Relaxed surfaces of Zr3NiGe2 (Pnma)

Miller indices refer to the conventional cell with roughly a = 10.8 Å, b = 3.9 Å, c = 10.5 Å. A slab's termination, or an adsorbate's site, needn't be the most stable one. Unless it was free, the lattice is the bulk crystal's, which may come from another functional.

A (302) slab (32 Ge, 16 Ni and 48 Zr atoms), relaxed in r2SCAN with the first 50 atoms held:
96
Lattice="3.8958 0 0 0 38.1053 0 0 0 29.4596" pbc="T T F"
Zr 0.974 21.79 11.786
Zr 0.974 25.043 11.794
Zr 2.922 36.175 11.752
Ge 2.922 16.205 12.047
Zr 2.922 1.792 12.113
Zr 2.922 11.269 12.08
Ge 2.922 19.888 12.333
Zr 2.922 5.488 12.528
Zr 2.922 27.681 12.459
Ni 2.922 13.884 12.666
Ni 2.922 23.676 12.848
Ge 2.922 30.462 13.051
Ge 0.974 34.552 13.078
Ge 2.922 8.685 13.421
Ge 0.974 12.774 13.448
Ni 0.974 19.56 13.651
Ni 0.974 29.353 13.833
Zr 0.974 15.556 14.04
Zr 0.974 37.749 13.971
Ge 0.974 23.348 14.166
Zr 0.974 3.34 14.386
Zr 0.974 31.967 14.419
Ge 0.974 27.032 14.452
Zr 0.974 7.061 14.747
Zr 2.922 18.194 14.705
Zr 2.922 21.446 14.713
Zr 0.974 10.314 14.755
Ge 2.922 1.476 15.008
Zr 2.922 34.646 15.041
Zr 2.922 25.168 15.074
Ge 2.922 5.159 15.294
Zr 2.922 12.952 15.419
Zr 2.922 28.864 15.488
Ni 2.922 37.26 15.626
Ni 2.922 8.947 15.809
Ge 2.922 15.733 16.011
Ge 0.974 19.823 16.038
Ge 2.922 32.061 16.382
Ge 0.974 36.151 16.409
Ni 0.974 4.831 16.611
Ni 0.974 14.624 16.794
Zr 0.974 23.02 16.932
Zr 0.974 0.827 17.001
Ge 0.974 8.619 17.126
Zr 0.974 26.716 17.346
Ge 0.974 12.303 17.412
Zr 0.974 17.238 17.379
Zr 2.922 3.465 17.666
Zr 2.922 6.717 17.673
Zr 0.974 30.438 17.707
Ge 2.922 0.347 7.591
Zr 0.974 29.093 8.204
Zr 0.974 36.758 8.671
Zr 0.974 32.802 8.921
Zr 0.974 1.778 8.979
Ge 2.922 30.947 9.166
Ge 2.922 34.753 9.182
Zr 2.922 25.961 9.295
Zr 2.922 4.233 9.61
Ni 2.922 28.567 9.629
Ni 2.922 0.398 9.963
Ge 2.922 7.081 10.094
Ni 0.974 5.832 10.392
Ge 2.922 23.444 10.457
Ge 0.974 27.447 10.483
Ni 0.974 34.734 10.623
Zr 0.974 30.235 11.121
Zr 0.974 14.306 11.155
Ge 0.974 38.066 11.208
Ge 0.974 3.665 11.546
Zr 0.974 8.391 11.52
Zr 2.922 32.903 11.632
Zr 0.974 18.012 11.699
Zr 2.922 10.496 17.76
Zr 0.974 33.71 17.828
Zr 2.922 20.117 17.94
Ge 2.922 24.842 17.914
Zr 2.922 14.202 18.304
Ge 2.922 28.547 18.252
Zr 2.922 36.378 18.338
Ni 2.922 31.879 18.837
Ge 2.922 1.061 18.976
Ge 0.974 5.064 19.003
Ni 2.922 22.675 19.067
Ge 0.974 21.427 19.365
Ni 0.974 28.11 19.496
Zr 0.974 24.274 19.85
Ni 0.974 38.046 19.831
Zr 0.974 2.546 20.165
Ge 0.974 31.86 20.278
Ge 0.974 35.666 20.293
Zr 2.922 26.73 20.481
Zr 2.922 33.811 20.538
Zr 2.922 29.855 20.788
Zr 2.922 37.52 21.255
Ge 0.974 28.16 21.869
